Relaxed structures: Pm-3m PdCu3(111) on P-3m1 CaMg2N2(0001)

4 cells of PdCu3(111) on 9 of CaMg2N2(0001), with [1-10] along [11-20]; the film is strained by +1.9% and +1.9% in the plane and −1.1% along its normal. The learned potential PET-MAD placed the film on the substrate, for up to three pairs of terminations. DFT then relaxed up to 6 Å on each side of the interface, with the rest of the substrate held and the rest of the film rigid, and the same atoms of each slab alone.

The interface (27 Ca, 72 Cu, 54 Mg, 54 N and 24 Pd atoms), relaxed in r2SCAN+rVV10:
231
Lattice="10.5694 0 0 -5.2847 9.1534 0 0 0 43.2" pbc="T T F"
Mg 1.762 1.019 7.049
Mg 5.285 1.019 7.049
Mg 8.808 1.019 7.049
Mg 0 4.07 7.049
Mg 3.523 4.07 7.049
Mg 7.047 4.07 7.049
Mg -1.761 7.121 7.049
Mg 1.762 7.121 7.049
Mg 5.285 7.121 7.049
N 0.001 2.035 7.641
N 3.524 2.035 7.641
N 7.047 2.035 7.641
N -1.761 5.086 7.641
N 1.762 5.086 7.641
N 5.285 5.086 7.641
N -3.522 8.137 7.641
N 0.001 8.137 7.641
N 3.524 8.137 7.641
Ca 0.007 0.004 9.243
Ca 3.53 0.004 9.243
Ca 7.053 0.004 9.243
Ca -1.755 3.055 9.243
Ca 1.768 3.055 9.243
Ca 5.291 3.055 9.243
Ca -3.517 6.106 9.243
Ca 0.007 6.106 9.243
Ca 3.53 6.106 9.243
N 1.763 1.017 10.868
N 5.286 1.017 10.868
N 8.809 1.017 10.868
N 0.001 4.068 10.868
N 3.524 4.068 10.868
N 7.047 4.068 10.868
N -1.761 7.119 10.868
N 1.763 7.119 10.868
N 5.286 7.119 10.868
Mg 0.001 2.034 11.414
Mg 3.524 2.034 11.414
Mg 7.047 2.034 11.414
Mg -1.761 5.085 11.414
Mg 1.762 5.085 11.414
Mg 5.285 5.085 11.414
Mg -3.522 8.136 11.414
Mg 0.001 8.136 11.414
Mg 3.524 8.136 11.414
Mg 1.762 1.017 13.103
Mg 5.285 1.017 13.103
Mg 8.808 1.017 13.103
Mg 0 4.068 13.103
Mg 3.523 4.068 13.103
Mg 7.046 4.068 13.103
Mg -1.762 7.119 13.103
Mg 1.762 7.119 13.103
Mg 5.285 7.119 13.103
N 0 2.034 13.661
N 3.523 2.034 13.661
N 7.046 2.034 13.661
N -1.762 5.085 13.661
N 1.762 5.085 13.661
N 5.285 5.085 13.661
N -3.523 8.136 13.661
N 0 8.136 13.661
N 3.523 8.136 13.661
Ca 0 0 15.278
Ca 3.523 0 15.278
Ca 7.046 0 15.278
Ca -1.762 3.051 15.278
Ca 1.762 3.051 15.278
Ca 5.285 3.051 15.278
Ca -3.523 6.102 15.278
Ca 0 6.102 15.278
Ca 3.523 6.102 15.278
N 1.762 1.017 16.894
N 5.285 1.017 16.894
N 8.808 1.017 16.894
N 0 4.068 16.894
N 3.523 4.068 16.894
N 7.046 4.068 16.894
N -1.762 7.119 16.894
N 1.762 7.119 16.894
N 5.285 7.119 16.894
Mg 0 2.034 17.452
Mg 3.523 2.034 17.452
Mg 7.046 2.034 17.452
Mg -1.762 5.085 17.452
Mg 1.762 5.085 17.452
Mg 5.285 5.085 17.452
Mg -3.523 8.136 17.452
Mg 0 8.136 17.452
Mg 3.523 8.136 17.452
Mg 1.763 1.016 19.134
Mg 5.283 1.016 19.134
Mg 3.524 4.065 19.144
Mg 1.758 7.122 19.149
Mg 5.289 7.121 19.149
Mg 8.808 1.021 19.156
Mg -0.002 4.071 19.159
Mg 7.049 4.072 19.16
Mg -1.762 7.118 19.155
N 0.004 2.028 19.686
N 3.524 2.032 19.666
N 7.042 2.028 19.689
N -1.762 5.091 19.702
N 1.77 5.098 19.71
N 5.277 5.098 19.711
N -3.531 8.137 19.698
N 0.009 8.137 19.699
N 3.523 8.128 19.735
Ca 0.024 0.043 21.312
Ca 3.523 0.008 21.286
Ca 7.024 0.043 21.313
Ca 1.762 3.033 21.293
Ca 5.285 3.034 21.297
Ca -1.76 3.062 21.348
Ca -3.496 6.1 21.349
Ca -0.027 6.099 21.346
Ca 3.524 6.067 21.303
N 1.766 1.025 22.774
N 5.281 1.025 22.785
N 8.808 1.031 22.806
N 0.001 4.07 22.796
N 3.524 4.061 22.767
N 7.046 4.07 22.805
N -1.761 7.13 22.768
N 1.762 7.111 23.166
N 5.287 7.113 23.156
Mg 3.52 2.031 23.526
Mg 1.786 4.989 23.505
Mg 5.259 4.994 23.507
Mg 3.526 8.208 23.498
Mg 0.023 2.037 23.551
Mg 7.028 2.036 23.554
Mg -1.758 5.106 23.57
Mg -3.43 8.202 23.566
Mg -0.094 8.198 23.571
Cu 1.878 7.126 25.263
Cu 5.18 7.136 25.265
Pd 8.822 0.351 25.706
Cu 3.53 4.654 25.727
Pd 3.535 0.183 25.79
Pd 0.786 4.708 25.832
Pd 6.276 4.71 25.83
Cu 0.884 0.319 25.854
Cu 6.189 0.315 25.857
Cu 2.135 2.464 25.899
Cu 4.929 2.464 25.895
Cu -2.957 6.955 25.914
Cu -0.55 6.95 25.922
Cu -0.421 2.494 26.067
Cu 7.489 2.493 26.067
Cu -1.753 4.75 26.114
Cu 3.523 7.76 27.6
Cu 2.229 5.543 27.757
Cu 4.822 5.54 27.761
Pd -4.454 7.789 27.78
Pd 0.935 7.79 27.788
Cu -0.477 0.885 27.936
Cu 2.207 0.932 27.912
Cu 4.844 0.931 27.909
Cu 7.529 0.888 27.938
Pd 3.526 3.242 27.889
Cu -1.76 7.843 27.931
Cu 0.911 3.278 27.982
Cu 6.147 3.279 27.979
Cu -3.128 5.526 27.997
Cu -0.39 5.527 28.001
Pd -1.757 3.221 28.08
Pd 3.513 6.313 29.878
Cu -3.126 8.567 29.95
Cu 2.199 8.559 29.944
Cu 4.828 8.556 29.939
Pd 0.867 1.71 29.979
Cu 3.513 1.717 29.968
Pd 6.158 1.71 29.98
Cu 8.797 1.669 30.028
Cu -0.423 4.024 30.038
Cu 2.213 4.027 29.976
Cu 4.821 4.031 29.975
Cu 7.453 4.022 30.038
Pd -1.771 6.31 30
Cu 0.899 6.32 29.962
Cu 6.127 6.317 29.959
Cu -0.42 8.57 29.951
Cu 0.864 0.196 32.048
Cu 6.149 0.196 32.048
Cu -0.461 2.489 32.047
Cu 2.188 2.488 32.049
Cu 4.824 2.489 32.047
Cu 7.473 2.488 32.049
Cu -1.778 4.772 32.048
Cu 3.506 4.772 32.048
Cu -3.103 7.066 32.047
Cu -0.455 7.064 32.049
Cu 2.182 7.066 32.047
Cu 4.83 7.064 32.049
Pd 3.507 0.198 32.059
Pd 8.792 0.198 32.059
Pd 0.865 4.775 32.059
Pd 6.15 4.775 32.059
Cu -0.445 0.97 34.118
Cu 2.172 0.97 34.118
Cu 4.84 0.97 34.118
Cu 7.457 0.97 34.118
Cu 0.864 3.236 34.118
Cu 6.149 3.236 34.118
Pd -1.777 3.252 34.126
Pd 3.508 3.252 34.126
Cu -3.087 5.547 34.118
Cu -0.47 5.547 34.118
Cu 2.197 5.547 34.118
Cu 4.815 5.547 34.118
Pd -4.419 7.829 34.126
Cu -1.779 7.813 34.118
Pd 0.866 7.829 34.126
Cu 3.506 7.813 34.118
Cu 2.146 4.037 36.149
Cu 7.431 4.037 36.149
Cu -0.496 8.613 36.149
Cu 4.788 8.613 36.149
Pd 0.865 1.727 36.21
Cu 3.508 1.683 36.151
Pd 6.149 1.727 36.21
Cu 8.792 1.683 36.151
Cu -0.419 4.037 36.151
Cu 4.865 4.037 36.151
Pd -1.778 6.304 36.21
Cu 0.865 6.26 36.151
Pd 3.507 6.304 36.21
Cu 6.15 6.26 36.151
Cu -3.062 8.614 36.151
Cu 2.223 8.614 36.151

The strained slab of Pm-3m PdCu3(111) alone (72 Cu and 24 Pd atoms), relaxed in r2SCAN+rVV10:
96
Lattice="10.5694 0 0 -5.2847 9.1534 0 0 0 24" pbc="T T F"
Pd 3.526 0.193 6.807
Pd 8.811 0.193 6.807
Pd 0.884 4.77 6.807
Pd 6.169 4.77 6.807
Cu 0.884 0.237 6.868
Cu 6.169 0.237 6.868
Cu -0.4 2.46 6.868
Cu 2.166 2.459 6.868
Cu 4.884 2.46 6.868
Cu 7.451 2.459 6.868
Cu -1.758 4.813 6.868
Cu 3.526 4.813 6.868
Cu -3.043 7.036 6.868
Cu -0.476 7.036 6.868
Cu 2.242 7.036 6.868
Cu 4.808 7.036 6.868
Cu -0.451 0.949 8.9
Cu 2.218 0.949 8.899
Cu 4.834 0.949 8.9
Cu 7.503 0.949 8.899
Pd -1.757 3.245 8.893
Pd 3.527 3.245 8.893
Cu 0.885 3.26 8.899
Cu 6.169 3.26 8.899
Cu -3.093 5.525 8.9
Cu -0.424 5.526 8.899
Cu 2.192 5.525 8.9
Cu 4.861 5.526 8.899
Pd -4.399 7.821 8.893
Cu -1.758 7.837 8.899
Pd 0.885 7.821 8.893
Cu 3.527 7.837 8.899
Pd 0.885 1.721 10.956
Cu 3.527 1.722 10.969
Pd 6.17 1.721 10.956
Cu 8.811 1.722 10.969
Cu -0.438 4.009 10.97
Cu 2.205 4.009 10.969
Cu 4.846 4.009 10.97
Cu 7.49 4.009 10.969
Pd -1.758 6.297 10.956
Cu 0.884 6.298 10.969
Pd 3.527 6.297 10.956
Cu 6.169 6.298 10.969
Cu -3.081 8.585 10.97
Cu -0.437 8.586 10.969
Cu 2.204 8.585 10.97
Cu 4.848 8.586 10.969
Cu 0.884 0.194 13.031
Pd 3.527 0.196 13.042
Cu 6.169 0.194 13.031
Pd 8.812 0.196 13.042
Cu -0.441 2.487 13.03
Cu 2.208 2.486 13.032
Cu 4.844 2.487 13.03
Cu 7.493 2.486 13.032
Cu -1.758 4.771 13.031
Pd 0.885 4.773 13.042
Cu 3.526 4.771 13.031
Pd 6.17 4.773 13.042
Cu -3.083 7.064 13.03
Cu -0.434 7.062 13.032
Cu 2.202 7.064 13.03
Cu 4.85 7.062 13.032
Cu -0.425 0.968 15.101
Cu 2.192 0.969 15.101
Cu 4.86 0.968 15.101
Cu 7.477 0.969 15.101
Cu 0.884 3.235 15.101
Cu 6.169 3.235 15.101
Pd -1.757 3.25 15.11
Pd 3.528 3.25 15.11
Cu -3.067 5.545 15.101
Cu -0.45 5.545 15.101
Cu 2.217 5.545 15.101
Cu 4.835 5.545 15.101
Pd -4.399 7.827 15.11
Cu -1.759 7.811 15.101
Pd 0.886 7.827 15.11
Cu 3.526 7.811 15.101
Cu 3.528 1.681 17.134
Cu 8.812 1.681 17.134
Cu -0.399 4.035 17.135
Cu 2.166 4.035 17.132
Cu 4.886 4.035 17.135
Cu 7.451 4.035 17.132
Cu 0.885 6.258 17.134
Cu 6.17 6.258 17.134
Cu -3.042 8.612 17.135
Cu -0.476 8.612 17.132
Cu 2.243 8.612 17.135
Cu 4.809 8.612 17.132
Pd 0.885 1.725 17.193
Pd 6.169 1.725 17.193
Pd -1.758 6.302 17.193
Pd 3.527 6.302 17.193
